Relaxed crystal structures

NbI2Cl2 (Immm), relaxed in r2SCAN+rVV10:
{"group": "Immm", "cell": {"a": 7.565, "b": 8.173, "c": 9.743}, "sites": [["Nb", "4e", 0.2095, 0, 0], ["I", "4i", 0, 0, 0.2315], ["I", "4j", 0.5, 0, 0.1963], ["Cl", "8n", 0.2307, 0.2838, 0]]}

NbF4 (Immm), relaxed in r2SCAN+rVV10:
{"group": "Immm", "cell": {"a": 5.815, "b": 5.957, "c": 7.727}, "sites": [["Nb", "4g", 0, 0.2258, 0], ["F", "4e", 0.2665, 0, 0], ["F", "4f", 0.2214, 0.5, 0], ["F", "8l", 0, 0.2391, 0.2411]]}

NbF4 (C2/m), relaxed in r2SCAN+rVV10:
{"group": "I2/m", "cell": {"a": 8.609, "b": 4.069, "c": 8.053, "beta": 113.06}, "sites": [["Nb", "4i", 0.1319, 0, -0.0643], ["F", "4i", 0.1244, 0.5, -0.0631], ["F", "4i", 0.1322, 0, 0.1976], ["F", "4i", 0.3642, 0, 0.0641], ["F", "4i", 0.125, 0, -0.2985]]}

NbF4 (C2/m), no spin, relaxed in r2SCAN+rVV10:
{"group": "I2/m", "cell": {"a": 8.567, "b": 4.043, "c": 7.979, "beta": 112.44}, "sites": [["Nb", "4i", 0.1309, 0, -0.0642], ["F", "4i", 0.1192, 0.5, -0.0622], ["F", "4i", 0.1335, 0, 0.201], ["F", "4i", 0.364, 0, 0.0616], ["F", "4i", 0.1271, 0, -0.3001]]}

NbCl2F2 (Immm), relaxed in r2SCAN+rVV10:
{"group": "Immm", "cell": {"a": 6.689, "b": 7.45, "c": 7.604}, "sites": [["Nb", "4e", 0.2188, 0, 0], ["Cl", "4g", 0, 0.2588, 0], ["Cl", "4h", 0, 0.2767, 0.5], ["F", "8m", 0.2302, 0, 0.2458]]}

NbClF3 (C2/m), relaxed in r2SCAN+rVV10:
{"group": "I2/m", "cell": {"a": 5.287, "b": 6.249, "c": 10.354, "beta": 102.04}, "sites": [["Nb", "4g", 0, 0.2329, 0], ["Cl", "4i", -0.1586, 0, 0.1497], ["F", "4i", -0.1037, 0.5, 0.0997], ["F", "8j", 0.3259, 0.2555, 0.1114]]}

Nb2ClF7 (Cm), relaxed in r2SCAN+rVV10:
{"group": "Im", "cell": {"a": 5.198, "b": 6.104, "c": 10.17, "beta": 102.14}, "sites": [["Nb", "4b", 0, 0.2284, 0], ["Cl", "2a", -0.1489, 0, 0.1584], ["F", "2a", 0.1254, 0, -0.1225], ["F", "2a", -0.1047, 0.5, 0.0994], ["F", "2a", 0.0962, 0.5, -0.1082], ["F", "4b", 0.3427, 0.252, 0.101], ["F", "4b", -0.3266, 0.2377, -0.1186]]}

TaNbCl2F6 (C2), relaxed in r2SCAN+rVV10:
{"group": "I2", "cell": {"a": 5.287, "b": 6.238, "c": 10.357, "beta": 102.06}, "sites": [["Nb", "2a", 0, 0.231, 0], ["Ta", "2a", 0, -0.2335, 0], ["Cl", "4c", -0.1586, -0.0045, 0.1498], ["F", "4c", -0.1034, 0.5055, 0.0994], ["F", "4c", 0.3257, 0.2598, 0.1107], ["F", "4c", 0.3269, -0.252, 0.1122]]}
